Relaxed crystal structures

In8Ge7O24(CO4) (Pm), relaxed in r2SCAN:
{"group": "Pm", "cell": {"a": 6.582, "b": 8.817, "c": 9.666, "beta": 101.75}, "sites": [["In", "2c", 0.003, 0.2917, 0.003], ["In", "2c", 0.5037, 0.1879, 0.0037], ["In", "2c", 0.0035, 0.3102, 0.5011], ["In", "2c", 0.4999, 0.1878, 0.4779], ["C", "1a", 0.2369, 0, 0.205], ["Ge", "1a", 0.8065, 0, 0.2859], ["Ge", "1b", 0.7499, 0.5, 0.1959], ["Ge", "1b", 0.2753, 0.5, 0.2857], ["Ge", "1a", 0.2317, 0, 0.6984], ["Ge", "1a", 0.7527, 0, 0.7884], ["Ge", "1b", 0.7204, 0.5, 0.7075], ["Ge", "1b", 0.2531, 0.5, 0.8101], ["O", "1a", 0.0702, 0, 0.2729], ["O", "1b", 0.4839, 0.5, 0.2029], ["O", "1a", 0.0127, 0, 0.7696], ["O", "1b", 0.522, 0.5, 0.8018], ["O", "1a", 0.4128, 0, 0.3177], ["O", "1a", 0.6599, 0, 0.1153], ["O", "1b", 0.8907, 0.5, 0.3695], ["O", "1b", 0.0718, 0.5, 0.1356], ["O", "1a", 0.427, 0, 0.8527], ["O", "1a", 0.605, 0, 0.614], ["O", "1b", 0.9375, 0.5, 0.8522], ["O", "1b", 0.1288, 0.5, 0.6312], ["O", "2c", 0.2399, 0.1314, 0.1209], ["O", "2c", 0.7775, 0.1628, 0.3852], ["O", "2c", 0.7515, 0.3245, 0.1095], ["O", "2c", 0.2645, 0.3361, 0.3848], ["O", "2c", 0.2429, 0.1638, 0.5978], ["O", "2c", 0.7529, 0.1731, 0.8795], ["O", "2c", 0.7271, 0.3383, 0.5999], ["O", "2c", 0.2592, 0.3257, 0.9052]]}

In2Ge2O7 (C2/m), no spin, relaxed in r2SCAN:
{"group": "C2/m", "cell": {"a": 10.69, "b": 8.859, "c": 6.664, "beta": 115.22}, "sites": [["In", "4g", 0, 0.1917, 0], ["In", "4h", 0, 0.3068, 0.5], ["Ge", "4i", 0.2079, 0, 0.4796], ["Ge", "4i", 0.3008, 0, 0.0402], ["O", "4i", 0.1323, 0, 0.0236], ["O", "4i", 0.2828, 0, 0.7663], ["O", "4i", 0.3592, 0, 0.4345], ["O", "8j", 0.1044, 0.3313, 0.8616], ["O", "8j", 0.1083, 0.1632, 0.3719]]}

YIn7Ge7O24(CO4) (P1), relaxed in r2SCAN:
{"group": "P1", "cell": {"a": 6.724, "b": 8.803, "c": 9.65, "alpha": 90.06, "beta": 102.55, "gamma": 89.81}, "sites": [["Y", "1a", 0.0061, 0.2821, 0.0103], ["In", "1a", 0.005, 0.7016, 0.0027], ["In", "1a", 0.5053, 0.183, 0.0011], ["In", "1a", 0.5069, 0.8081, 0.0011], ["In", "1a", 0.0038, 0.3066, 0.5014], ["In", "1a", -0.0004, 0.6885, 0.5055], ["In", "1a", 0.4999, 0.1866, 0.4782], ["In", "1a", 0.4971, 0.808, 0.4744], ["C", "1a", 0.2367, 0.0043, 0.1974], ["Ge", "1a", 0.8153, -0.0007, 0.2849], ["Ge", "1a", 0.7319, 0.5058, 0.2039], ["Ge", "1a", 0.2708, 0.5078, 0.2942], ["Ge", "1a", 0.2226, 0.0039, 0.7011], ["Ge", "1a", 0.7554, 0.0029, 0.785], ["Ge", "1a", 0.725, 0.5002, 0.7058], ["Ge", "1a", 0.2667, 0.5001, 0.8084], ["O", "1a", 0.036, 0.0448, 0.2191], ["O", "1a", 0.5052, 0.552, 0.2542], ["O", "1a", 0.0074, 0.0425, 0.7688], ["O", "1a", 0.518, 0.5183, 0.7855], ["O", "1a", 0.3759, -0.0028, 0.3287], ["O", "1a", 0.6413, -0.0068, 0.1234], ["O", "1a", 0.9113, 0.4968, 0.3646], ["O", "1a", 0.0977, 0.5005, 0.1317], ["O", "1a", 0.4155, -0.0071, 0.8551], ["O", "1a", 0.604, -0.0054, 0.6114], ["O", "1a", 0.9278, 0.4972, 0.8566], ["O", "1a", 0.1165, 0.4965, 0.6355], ["O", "1a", 0.2729, 0.1308, 0.1188], ["O", "1a", 0.234, 0.8694, 0.1224], ["O", "1a", 0.7764, 0.1594, 0.3861], ["O", "1a", 0.784, 0.8384, 0.3842], ["O", "1a", 0.7289, 0.337, 0.1095], ["O", "1a", 0.7527, 0.6696, 0.104], ["O", "1a", 0.2695, 0.3373, 0.3853], ["O", "1a", 0.2486, 0.6703, 0.3938], ["O", "1a", 0.2469, 0.1643, 0.5975], ["O", "1a", 0.2277, 0.8394, 0.6027], ["O", "1a", 0.7344, 0.1719, 0.8781], ["O", "1a", 0.7655, 0.8333, 0.8811], ["O", "1a", 0.727, 0.3383, 0.5968], ["O", "1a", 0.7291, 0.6624, 0.5965], ["O", "1a", 0.271, 0.3317, 0.9065], ["O", "1a", 0.2602, 0.6716, 0.9064]]}

In8Ge7O24(CO4) (Cm), relaxed in r2SCAN:
{"group": "Cm", "cell": {"a": 6.606, "b": 8.786, "c": 19.17, "beta": 97.91}, "sites": [["In", "4b", 0, 0.1878, 0], ["In", "4b", 0.0179, 0.3095, 0.5137], ["In", "4b", 0.2609, 0.1954, 0.2568], ["In", "4b", 0.2686, 0.3027, 0.7699], ["Ge", "2a", 0.1403, 0, 0.4071], ["Ge", "2a", 0.383, 0, 0.1068], ["Ge", "2a", 0.42, 0, 0.6686], ["Ge", "2a", 0.5977, 0, 0.9037], ["Ge", "2a", 0.6204, 0, 0.36], ["Ge", "2a", 0.8999, 0, 0.6205], ["Ge", "2a", 0.9023, 0, 0.1539], ["C", "2a", 0.1285, 0, 0.8656], ["O", "2a", 0.0115, 0, 0.9214], ["O", "2a", 0.1487, 0, 0.6624], ["O", "2a", 0.2578, 0, 0.3296], ["O", "2a", 0.2606, 0, 0.1833], ["O", "2a", 0.3301, 0, 0.8984], ["O", "2a", 0.4651, 0, 0.5803], ["O", "2a", 0.5568, 0, 0.4459], ["O", "2a", 0.6342, 0, 0.1457], ["O", "2a", 0.6684, 0, 0.8205], ["O", "2a", 0.7614, 0, 0.6932], ["O", "2a", 0.888, 0, 0.3694], ["O", "2a", 0.9591, 0, 0.0667], ["O", "4b", 0.0707, 0.3299, 0.3121], ["O", "4b", 0.0858, 0.1328, 0.8242], ["O", "4b", 0.1789, 0.3363, 0.9504], ["O", "4b", 0.1986, 0.1647, 0.4585], ["O", "4b", 0.321, 0.163, 0.055], ["O", "4b", 0.3386, 0.3375, 0.5679], ["O", "4b", 0.4512, 0.3289, 0.2009], ["O", "4b", 0.4607, 0.1776, 0.7141]]}

In8Ge7O24(CO4) (Cm), no spin, relaxed in r2SCAN:
{"group": "Im", "cell": {"a": 7.32, "b": 17.559, "c": 8.989, "beta": 107.69}, "sites": [["In", "4b", 0.0217, 0.1427, 0.0148], ["In", "4b", 0.502, 0.1584, 0.502], ["In", "4b", 0.2569, 0.0928, 0.7459], ["In", "4b", 0.7344, 0.095, 0.246], ["C", "2a", 0.311, 0, 0.0888], ["Ge", "2a", 0.1803, 0, 0.3895], ["O", "2a", 0.2025, 0, 0.1957], ["O", "2a", 0.5101, 0, 0.1581], ["O", "2a", 0.9246, 0, 0.3239], ["O", "4b", 0.2524, 0.0667, -0.0021], ["O", "4b", 0.2787, 0.0828, 0.4935], ["Ge", "2a", 0.829, 0, 0.593], ["Ge", "2a", 0.6891, 0, 0.9096], ["O", "2a", 0.8334, 0, 0.7879], ["O", "2a", 0.0794, 0, 0.6364], ["O", "2a", 0.4517, 0, 0.796], ["O", "4b", 0.7253, 0.0822, 0.4924], ["O", "4b", 0.7625, 0.0842, 0.0156], ["Ge", "4b", 0.5747, 0.2522, 0.8471], ["Ge", "4b", 0.4364, 0.2566, 0.1793], ["O", "4b", 0.5461, 0.263, 1.0301], ["O", "4b", 0.826, 0.2437, 0.897], ["O", "4b", 0.1917, 0.247, 0.0792], ["O", "4b", 0.4717, 0.1706, 0.7394], ["O", "4b", 0.4779, 0.3345, 0.7401], ["O", "4b", 0.5285, 0.1702, 0.2687], ["O", "4b", 0.5329, 0.3417, 0.2781]]}

ScIn7Ge7O24(CO4) (P1), relaxed in r2SCAN:
{"group": "P1", "cell": {"a": 7.308, "b": 10.017, "c": 8.974, "alpha": 70.19, "beta": 107.6, "gamma": 76.74}, "sites": [["In", "1a", 0.879, 0.2854, 0.8721], ["In", "1a", 0.1656, 0.7143, 0.1577], ["Sc", "1a", 0.343, 0.3179, 0.3411], ["In", "1a", 0.6603, 0.6847, 0.66], ["In", "1a", 0.1653, 0.1874, 0.652], ["In", "1a", 0.3493, 0.8154, 0.8372], ["In", "1a", 0.6369, 0.1911, 0.1495], ["In", "1a", 0.8291, 0.8107, 0.3402], ["C", "1a", 0.3118, -0.0017, 0.0891], ["Ge", "1a", 0.1795, 0.0012, 0.3884], ["Ge", "1a", 0.8279, 0.0027, 0.5906], ["Ge", "1a", 0.6903, -0.0001, 0.9086], ["Ge", "1a", 0.3235, 0.5028, 0.5936], ["Ge", "1a", 0.8279, 0.4955, 0.1002], ["Ge", "1a", 0.1812, 0.5119, 0.9225], ["Ge", "1a", 0.6901, 0.4875, 0.4368], ["O", "1a", 0.205, -0.0077, 0.198], ["O", "1a", 0.5104, -0.0005, 0.1585], ["O", "1a", 0.9228, 0.0019, 0.3225], ["O", "1a", 0.8375, -0.0007, 0.7887], ["O", "1a", 0.0785, 0.0037, 0.6322], ["O", "1a", 0.4525, 0.001, 0.7935], ["O", "1a", 0.186, 0.1329, 0.9326], ["O", "1a", 0.3216, 0.8653, 0.0627], ["O", "1a", 0.2031, 0.1667, 0.4046], ["O", "1a", 0.36, 0.8345, 0.5764], ["O", "1a", 0.6362, 0.1668, 0.4101], ["O", "1a", 0.8085, 0.8368, 0.5742], ["O", "1a", 0.6769, 0.169, 0.9299], ["O", "1a", 0.8473, 0.8311, 0.0993], ["O", "1a", 0.2912, 0.5161, 0.7721], ["O", "1a", 0.804, 0.4752, 0.2917], ["O", "1a", 0.5831, 0.4877, 0.6512], ["O", "1a", 0.0734, 0.5085, 0.146], ["O", "1a", 0.9449, 0.4944, 0.8323], ["O", "1a", 0.4368, 0.5032, 0.3284], ["O", "1a", 0.3013, 0.3416, 0.5627], ["O", "1a", 0.6438, 0.6595, 0.9099], ["O", "1a", 0.1434, 0.6694, 0.4066], ["O", "1a", 0.8117, 0.3311, 0.0744], ["O", "1a", 0.3574, 0.3404, 0.103], ["O", "1a", 0.6969, 0.661, 0.438], ["O", "1a", 0.1917, 0.6825, 0.9354], ["O", "1a", 0.8761, 0.3171, 0.6201]]}

In8Ge7O24(CO4) (Cm), no spin, relaxed in r2SCAN:
{"group": "Am", "cell": {"a": 6.595, "b": 17.6, "c": 9.69, "beta": 101.87}, "sites": [["In", "4b", 0.003, 0.1466, 0.008], ["In", "4b", 0.5034, 0.0939, -0.002], ["In", "4b", 0.0032, 0.1555, 0.4896], ["In", "4b", 0.4981, 0.0939, 0.4733], ["C", "2a", 0.2351, 0, 0.2022], ["Ge", "2a", 0.8037, 0, 0.281], ["O", "2a", 0.0673, 0, 0.2687], ["O", "2a", 0.4103, 0, 0.3157], ["O", "2a", 0.6562, 0, 0.1109], ["O", "4b", 0.2392, 0.0657, 0.1192], ["O", "4b", 0.7738, 0.0822, 0.3768], ["Ge", "2a", 0.2288, 0, 0.6948], ["Ge", "2a", 0.7543, 0, 0.7873], ["O", "2a", 0.015, 0, 0.7707], ["O", "2a", 0.4306, 0, 0.8462], ["O", "2a", 0.6104, 0, 0.6112], ["O", "4b", 0.2406, 0.0817, 0.5936], ["O", "4b", 0.7574, 0.0863, 0.8821], ["Ge", "4b", 0.7276, 0.2551, 0.2013], ["Ge", "4b", 0.2566, 0.2564, 0.2979], ["O", "4b", 0.5175, 0.2624, 0.2812], ["O", "4b", 0.9322, 0.2554, 0.351], ["O", "4b", 0.1147, 0.2494, 0.1241], ["O", "4b", 0.7349, 0.1692, 0.1079], ["O", "4b", 0.7344, 0.3327, 0.0888], ["O", "4b", 0.2618, 0.1685, 0.3841], ["O", "4b", 0.254, 0.341, 0.3979]]}

LiIn7Ge7O24(SO4) (P1), relaxed in r2SCAN:
{"group": "P1", "cell": {"a": 6.907, "b": 6.897, "c": 13.261, "alpha": 109.46, "beta": 109.15, "gamma": 79.49}, "sites": [["Li", "1a", 0.7029, 0.2995, 0.0111], ["In", "1a", 0.3077, 0.6854, 0.0023], ["In", "1a", 0.6972, 0.3019, 0.497], ["In", "1a", 0.3104, 0.6971, 0.4983], ["In", "1a", 0.1842, 0.8056, 0.2446], ["In", "1a", 0.7976, 0.1824, 0.2355], ["In", "1a", 0.1875, 0.8052, 0.7423], ["In", "1a", 0.811, 0.1955, 0.751], ["S", "1a", 0.206, 0.2088, 0.9982], ["Ge", "1a", 0.3004, 0.3001, 0.282], ["O", "1a", 0.2571, 0.2558, 0.1202], ["O", "1a", 0.3332, 0.3316, 0.9758], ["O", "1a", 0.1273, 0.1258, 0.256], ["O", "1a", 0.9857, 0.2567, 0.9491], ["O", "1a", 0.261, 0.9829, 0.9494], ["O", "1a", 0.2293, 0.5642, 0.3146], ["O", "1a", 0.5619, 0.2237, 0.3122], ["Ge", "1a", 0.2011, 0.2123, 0.4874], ["Ge", "1a", 0.3123, 0.3028, 0.7654], ["O", "1a", 0.2775, 0.3238, 0.6315], ["O", "1a", 0.3533, 0.3534, 0.4544], ["O", "1a", 0.1357, 0.133, 0.7522], ["O", "1a", 0.9408, 0.2744, 0.4311], ["O", "1a", 0.2699, 0.9497, 0.4375], ["O", "1a", 0.2377, 0.5712, 0.8259], ["O", "1a", 0.5708, 0.2318, 0.8199], ["Ge", "1a", 0.6952, 0.6909, 0.2189], ["Ge", "1a", 0.787, 0.7925, 0.5024], ["O", "1a", 0.6969, 0.7531, 0.3617], ["O", "1a", 0.8685, 0.8667, 0.2369], ["O", "1a", 0.6404, 0.637, 0.5268], ["O", "1a", 0.4274, 0.7703, 0.1783], ["O", "1a", 0.782, 0.4335, 0.1836], ["O", "1a", 0.7262, 0.0558, 0.566], ["O", "1a", 0.0519, 0.728, 0.5583], ["Ge", "1a", 0.7021, 0.6991, 0.7345], ["Ge", "1a", 0.7805, 0.7879, 0.0103], ["O", "1a", 0.7049, 0.689, 0.8643], ["O", "1a", 0.8748, 0.8705, 0.7466], ["O", "1a", 0.6341, 0.6373, 0.0388], ["O", "1a", 0.4388, 0.7752, 0.6796], ["O", "1a", 0.781, 0.4374, 0.6784], ["O", "1a", 0.7175, 0.0496, 0.0572], ["O", "1a", 0.0475, 0.7188, 0.0577]]}

In7HfGe7BO28 (P1), relaxed in r2SCAN:
{"group": "P1", "cell": {"a": 6.651, "b": 10.008, "c": 9.725, "alpha": 60.87, "beta": 102.33, "gamma": 95.85}, "sites": [["In", "1a", 0.003, 0.2932, 0.8614], ["In", "1a", 0.0016, 0.7213, 0.1473], ["In", "1a", 0.4952, 0.1921, 0.91], ["In", "1a", 0.4936, 0.8159, 0.1005], ["Hf", "1a", -0.0047, 0.3171, 0.3345], ["In", "1a", -0.0027, 0.6916, 0.6482], ["In", "1a", 0.494, 0.1915, 0.3769], ["In", "1a", 0.4906, 0.8217, 0.5647], ["B", "1a", 0.2331, 0.0074, 0.2], ["Ge", "1a", 0.8038, 0.0029, 0.2843], ["Ge", "1a", 0.2156, 0.0005, 0.7012], ["Ge", "1a", 0.7421, 0.0027, 0.7905], ["Ge", "1a", 0.7257, 0.5097, 0.9477], ["Ge", "1a", 0.7335, 0.4984, 0.4505], ["Ge", "1a", 0.2617, 0.5126, 0.0423], ["Ge", "1a", 0.2655, 0.4948, 0.5456], ["O", "1a", 0.0538, 0.0107, 0.2603], ["O", "1a", 0.4131, 0.0077, 0.3245], ["O", "1a", 0.648, 0.0043, 0.1161], ["O", "1a", 0.002, -0.0114, 0.7806], ["O", "1a", 0.4187, 0.0055, 0.8476], ["O", "1a", 0.5969, 0.0097, 0.6121], ["O", "1a", 0.2428, 0.1478, 0.0413], ["O", "1a", 0.2406, 0.8645, 0.1845], ["O", "1a", 0.7799, 0.1709, 0.2995], ["O", "1a", 0.771, 0.8407, 0.465], ["O", "1a", 0.2086, 0.1665, 0.5128], ["O", "1a", 0.2341, 0.84, 0.6766], ["O", "1a", 0.749, 0.1765, 0.796], ["O", "1a", 0.7396, 0.8277, 0.9692], ["O", "1a", 0.5144, 0.4907, 0.0346], ["O", "1a", 0.4801, 0.4916, 0.4733], ["O", "1a", 0.9181, 0.5078, 0.1064], ["O", "1a", 0.8987, 0.4927, 0.6188], ["O", "1a", 0.1025, 0.5022, 0.8806], ["O", "1a", 0.0782, 0.4991, 0.3838], ["O", "1a", 0.7373, 0.3394, 0.9388], ["O", "1a", 0.7435, 0.6727, 0.2744], ["O", "1a", 0.7238, 0.6707, 0.7606], ["O", "1a", 0.7393, 0.3372, 0.4207], ["O", "1a", 0.2499, 0.3442, 0.2263], ["O", "1a", 0.2608, 0.6623, 0.5578], ["O", "1a", 0.253, 0.6792, 0.0577], ["O", "1a", 0.2562, 0.3295, 0.7281]]}

AgIn7Ge7O24(SO4) (P1), relaxed in r2SCAN:
{"group": "P1", "cell": {"a": 6.946, "b": 6.907, "c": 13.48, "alpha": 109.82, "beta": 109.72, "gamma": 79.24}, "sites": [["Ag", "1a", 0.7237, 0.2697, 0.0018], ["In", "1a", 0.3143, 0.6815, 0.0033], ["In", "1a", 0.6907, 0.3019, 0.4971], ["In", "1a", 0.3106, 0.6985, 0.4973], ["In", "1a", 0.1889, 0.8045, 0.244], ["In", "1a", 0.7974, 0.1767, 0.2446], ["In", "1a", 0.1901, 0.7942, 0.737], ["In", "1a", 0.8233, 0.1953, 0.7481], ["S", "1a", 0.2046, 0.2099, 0.9959], ["Ge", "1a", 0.2927, 0.3001, 0.2775], ["O", "1a", 0.2212, 0.263, 0.1143], ["O", "1a", 0.3414, 0.3323, 0.9828], ["O", "1a", 0.126, 0.1243, 0.2568], ["O", "1a", 0.9918, 0.2632, 0.9342], ["O", "1a", 0.2574, 0.9842, 0.9518], ["O", "1a", 0.2376, 0.5664, 0.3151], ["O", "1a", 0.5515, 0.2201, 0.311], ["Ge", "1a", 0.1951, 0.2166, 0.4869], ["Ge", "1a", 0.3098, 0.3034, 0.7586], ["O", "1a", 0.2411, 0.3431, 0.628], ["O", "1a", 0.3485, 0.3571, 0.4566], ["O", "1a", 0.1464, 0.1273, 0.751], ["O", "1a", 0.9323, 0.2672, 0.4294], ["O", "1a", 0.2694, 0.9543, 0.4403], ["O", "1a", 0.243, 0.5703, 0.8271], ["O", "1a", 0.5675, 0.2251, 0.8003], ["Ge", "1a", 0.7007, 0.6982, 0.2343], ["Ge", "1a", 0.7851, 0.8005, 0.5048], ["O", "1a", 0.6917, 0.8173, 0.3724], ["O", "1a", 0.8753, 0.8555, 0.2366], ["O", "1a", 0.6374, 0.633, 0.5167], ["O", "1a", 0.4328, 0.7572, 0.1782], ["O", "1a", 0.7987, 0.4471, 0.2151], ["O", "1a", 0.726, 0.0634, 0.5713], ["O", "1a", 0.0499, 0.731, 0.5551], ["Ge", "1a", 0.705, 0.7069, 0.7392], ["Ge", "1a", 0.7811, 0.7843, 0.015], ["O", "1a", 0.6999, 0.7284, 0.8702], ["O", "1a", 0.8785, 0.8668, 0.7416], ["O", "1a", 0.6352, 0.6258, 0.0344], ["O", "1a", 0.441, 0.7676, 0.6762], ["O", "1a", 0.7806, 0.4459, 0.681], ["O", "1a", 0.6969, 0.0373, 0.0729], ["O", "1a", 0.0505, 0.7259, 0.0581]]}

In7HfGe7BO28 (P1), no spin, relaxed in r2SCAN:
{"group": "P1", "cell": {"a": 6.627, "b": 6.853, "c": 13.047, "alpha": 91.56, "beta": 98.7, "gamma": 109.39}, "sites": [["Hf", "1a", 0.1644, 0.3093, 0.1412], ["In", "1a", 0.8619, 0.7001, 0.858], ["In", "1a", 0.9074, 0.8144, 0.4022], ["In", "1a", 0.5867, 0.1698, 0.1022], ["In", "1a", 0.6555, 0.3173, 0.6529], ["In", "1a", 0.3503, 0.7123, 0.3273], ["In", "1a", 0.4021, 0.803, 0.907], ["In", "1a", 0.1003, 0.2047, 0.5934], ["B", "1a", 0.1224, 0.7791, 0.0983], ["Ge", "1a", 0.6561, 0.7024, 0.1425], ["O", "1a", 0.9161, 0.7225, 0.1309], ["O", "1a", 0.238, 0.6503, 0.1594], ["O", "1a", 0.5819, 0.8705, 0.06], ["O", "1a", 0.2431, 0.0379, 0.1271], ["O", "1a", 0.1167, 0.7448, 0.9868], ["O", "1a", 0.6604, 0.7792, 0.273], ["O", "1a", 0.4924, 0.4356, 0.1157], ["Ge", "1a", 0.8926, 0.3059, 0.3455], ["Ge", "1a", 0.3751, 0.2166, 0.3906], ["O", "1a", 0.6164, 0.2473, 0.3447], ["O", "1a", 0.9809, 0.1465, 0.4293], ["O", "1a", 0.2772, 0.373, 0.3041], ["O", "1a", 0.0281, 0.5698, 0.3794], ["O", "1a", 0.8805, 0.2289, 0.2143], ["O", "1a", 0.4085, 0.2912, 0.5234], ["O", "1a", 0.2332, 0.9518, 0.3602], ["Ge", "1a", 0.6214, 0.7959, 0.6002], ["Ge", "1a", 0.1091, 0.708, 0.6506], ["O", "1a", 0.3746, 0.7136, 0.6429], ["O", "1a", 0.7563, 0.6534, 0.6775], ["O", "1a", 0.0558, 0.8823, 0.5638], ["O", "1a", 0.7615, 0.0629, 0.6299], ["O", "1a", 0.5974, 0.7376, 0.4649], ["O", "1a", 0.1491, 0.7833, 0.7849], ["O", "1a", 0.9741, 0.4446, 0.6061], ["Ge", "1a", 0.3804, 0.2955, 0.856], ["Ge", "1a", 0.8607, 0.2014, 0.8993], ["O", "1a", 0.1439, 0.2493, 0.9073], ["O", "1a", 0.5035, 0.1413, 0.9289], ["O", "1a", 0.8042, 0.377, 0.8146], ["O", "1a", 0.528, 0.5595, 0.8891], ["O", "1a", 0.3516, 0.2368, 0.7212], ["O", "1a", 0.8961, 0.275, 0.0329], ["O", "1a", 0.7326, 0.9404, 0.8554]]}

LiIn7Ge7O24(SO4) (P1), no spin, relaxed in r2SCAN:
{"group": "P1", "cell": {"a": 13.32, "b": 6.897, "c": 9.829, "alpha": 127.36, "beta": 102.83, "gamma": 109.16}, "sites": [["Li", "1a", 0.1396, 0.5973, 0.3122], ["In", "1a", 0.8459, 0.4031, 0.7061], ["In", "1a", 0.6586, 0.6132, 0.309], ["In", "1a", 0.3451, 0.362, 0.6825], ["In", "1a", 0.1695, 0.6182, 0.7984], ["In", "1a", 0.8545, 0.3883, 0.1911], ["In", "1a", 0.6523, 0.6152, 0.8017], ["In", "1a", 0.3473, 0.381, 0.192], ["S", "1a", 0.1065, 0.0419, 0.2428], ["Ge", "1a", 0.8736, 0.0291, 0.3237], ["O", "1a", 0.0346, 0.1099, 0.3426], ["O", "1a", 0.1872, 0.0062, 0.3429], ["O", "1a", 0.811, -0.0008, 0.1311], ["O", "1a", 0.1834, 0.2951, 0.2785], ["O", "1a", 0.0187, 0.7555, 1.0194], ["O", "1a", 0.9699, 0.3628, 0.5991], ["O", "1a", 0.8076, 0.6835, 0.2406], ["Ge", "1a", 0.6161, -0.0031, 0.2014], ["Ge", "1a", 0.3807, -0.0294, 0.2881], ["O", "1a", 0.5181, 0.0008, 0.2915], ["O", "1a", 0.725, 0.0098, 0.3572], ["O", "1a", 0.3042, -0.0132, 0.1275], ["O", "1a", 0.7031, 0.3238, 0.2669], ["O", "1a", 0.5384, 0.6631, 0.9402], ["O", "1a", 0.4551, 0.3165, 0.5495], ["O", "1a", 0.2925, 0.6516, 0.2291], ["Ge", "1a", 0.1211, -0.002, 0.6993], ["Ge", "1a", 0.8951, 0.024, 0.8058], ["O", "1a", 0.0044, 0.0472, 0.7388], ["O", "1a", 0.1939, -0.0007, 0.8749], ["O", "1a", 0.7904, 0.0118, 0.6456], ["O", "1a", 0.2119, 0.3394, 0.7746], ["O", "1a", 0.0321, 0.6462, 0.4452], ["O", "1a", 0.9654, 0.3418, 0.0634], ["O", "1a", 0.7999, 0.6779, 0.7232], ["Ge", "1a", 0.6182, -0.0042, 0.694], ["Ge", "1a", 0.3886, 0.0008, 0.784], ["O", "1a", 0.4843, -0.0143, 0.6895], ["O", "1a", 0.6882, -0.0011, 0.8686], ["O", "1a", 0.2804, -0.0094, 0.6376], ["O", "1a", 0.7036, 0.3383, 0.771], ["O", "1a", 0.5398, 0.653, 0.4315], ["O", "1a", 0.4692, 0.326, 0.0521], ["O", "1a", 0.3135, 0.68, 0.7323]]}

In8Ge6BPO28 (Cm), relaxed in r2SCAN:
{"group": "Am", "cell": {"a": 6.652, "b": 17.558, "c": 9.603, "beta": 102.53}, "sites": [["In", "4b", 0.003, 0.1458, 0.01], ["In", "4b", 0.496, 0.0944, 0.0106], ["In", "4b", 0, 0.1556, 0.4844], ["In", "4b", 0.4871, 0.092, 0.48], ["B", "2a", 0.233, 0, 0.2012], ["P", "2a", 0.8129, 0, 0.2827], ["O", "2a", 0.0194, 0, 0.2417], ["O", "2a", 0.3841, 0, 0.3379], ["O", "2a", 0.6451, 0, 0.1436], ["O", "4b", 0.2428, 0.0703, 0.118], ["O", "4b", 0.7863, 0.0716, 0.3706], ["Ge", "2a", 0.2213, 0, 0.7024], ["Ge", "2a", 0.7521, 0, 0.7955], ["O", "2a", 0.0096, 0, 0.7784], ["O", "2a", 0.4208, 0, 0.8576], ["O", "2a", 0.6038, 0, 0.6198], ["O", "4b", 0.2299, 0.0813, 0.5968], ["O", "4b", 0.7491, 0.0848, 0.8921], ["Ge", "4b", 0.7359, 0.2574, 0.1929], ["Ge", "4b", 0.2699, 0.257, 0.2911], ["O", "4b", 0.4829, 0.2655, 0.2171], ["O", "4b", 0.8933, 0.2566, 0.3643], ["O", "4b", 0.0737, 0.2512, 0.1362], ["O", "4b", 0.7365, 0.1675, 0.1117], ["O", "4b", 0.7362, 0.3381, 0.0819], ["O", "4b", 0.2647, 0.172, 0.386], ["O", "4b", 0.2567, 0.3365, 0.3992]]}

In7SnGe7BO28 (P1), relaxed in r2SCAN:
{"group": "P1", "cell": {"a": 6.627, "b": 10.009, "c": 9.718, "alpha": 60.81, "beta": 102.21, "gamma": 95.93}, "sites": [["In", "1a", 0.003, 0.2932, 0.8614], ["In", "1a", 0.0037, 0.7222, 0.1464], ["In", "1a", 0.4951, 0.1908, 0.9105], ["In", "1a", 0.4965, 0.8156, 0.0997], ["Sn", "1a", -0.0035, 0.3186, 0.3341], ["In", "1a", -0.0016, 0.6912, 0.6473], ["In", "1a", 0.4958, 0.193, 0.3746], ["In", "1a", 0.4918, 0.8222, 0.5645], ["B", "1a", 0.2364, 0.0049, 0.2012], ["Ge", "1a", 0.8074, 0.0021, 0.2848], ["Ge", "1a", 0.2143, 0.0009, 0.6999], ["Ge", "1a", 0.7411, 0.0024, 0.79], ["Ge", "1a", 0.7221, 0.5076, 0.95], ["Ge", "1a", 0.7375, 0.4969, 0.4505], ["Ge", "1a", 0.2577, 0.511, 0.0431], ["Ge", "1a", 0.2695, 0.4918, 0.546], ["O", "1a", 0.0588, -0.0047, 0.2695], ["O", "1a", 0.4182, 0.0088, 0.3229], ["O", "1a", 0.6527, 0.0046, 0.1154], ["O", "1a", 0.0022, -0.0163, 0.7837], ["O", "1a", 0.4198, 0.0053, 0.846], ["O", "1a", 0.5977, 0.011, 0.6104], ["O", "1a", 0.2404, 0.1457, 0.0425], ["O", "1a", 0.2473, 0.8626, 0.1846], ["O", "1a", 0.7848, 0.1725, 0.2955], ["O", "1a", 0.7712, 0.8402, 0.466], ["O", "1a", 0.2103, 0.1684, 0.5132], ["O", "1a", 0.2346, 0.8405, 0.675], ["O", "1a", 0.7504, 0.1762, 0.7956], ["O", "1a", 0.7394, 0.8267, 0.9692], ["O", "1a", 0.5128, 0.4803, 0.0435], ["O", "1a", 0.4835, 0.4777, 0.4781], ["O", "1a", 0.9175, 0.5092, 0.1063], ["O", "1a", 0.9008, 0.4928, 0.6183], ["O", "1a", 0.1043, 0.5023, 0.8789], ["O", "1a", 0.0821, 0.5006, 0.3815], ["O", "1a", 0.7367, 0.3394, 0.938], ["O", "1a", 0.7445, 0.6719, 0.2751], ["O", "1a", 0.7221, 0.6692, 0.7631], ["O", "1a", 0.745, 0.3343, 0.4222], ["O", "1a", 0.2439, 0.3399, 0.2258], ["O", "1a", 0.2662, 0.6597, 0.5578], ["O", "1a", 0.2549, 0.6786, 0.0568], ["O", "1a", 0.2557, 0.3276, 0.7291]]}
